Relaxed structures from a DFT study of the gas-phase abstraction Ru(EtCp)(dmpd) + OH → Ru(CH3C(CH2)CHC(CH2)CH2)(EtCp) + H2O; dmpd: 2,4-dimethylpentadienyl

They can include metastable forms and fragments. Learned potentials proposed many of the starting structures.

The reactants' complex (14 C, 21 H, 1 O and 1 Ru atoms, doublet), relaxed in ωB97X-D3(BJ):
37
pbc="F F F"
Ru 0.023 0.177 -0.456
C -0.18 -1.952 -0.677
H -1.218 -2.194 -0.929
H 0.574 -2.358 -1.358
C 0.157 -1.691 0.664
C -0.883 -1.797 1.757
H -0.838 -2.797 2.223
H -1.897 -1.651 1.355
H -0.716 -1.048 2.545
C 1.59 -1.845 1.06
H 1.841 -2.549 1.863
C 2.528 -1.172 0.379
C 2.059 -0.21 -0.687
H 2.317 -0.606 -1.687
H 2.585 0.755 -0.584
C 4.007 -1.33 0.607
H 4.464 -0.362 0.872
H 4.228 -2.054 1.406
H 4.503 -1.672 -0.318
C -3.064 1.784 1.144
H -3.458 2.403 1.964
H -3.925 1.41 0.568
H -2.541 0.923 1.589
C -2.106 2.591 0.273
H -1.282 2.978 0.892
H -2.625 3.466 -0.156
C -1.495 1.806 -0.856
C -1.967 0.593 -1.427
H -2.884 0.069 -1.164
C -1.024 0.185 -2.44
H -1.114 -0.689 -3.083
C 0.003 1.159 -2.504
H 0.874 1.128 -3.158
C -0.26 2.141 -1.509
H 0.367 3.001 -1.272
O 0.405 0.985 1.269
H 0.948 0.424 1.837
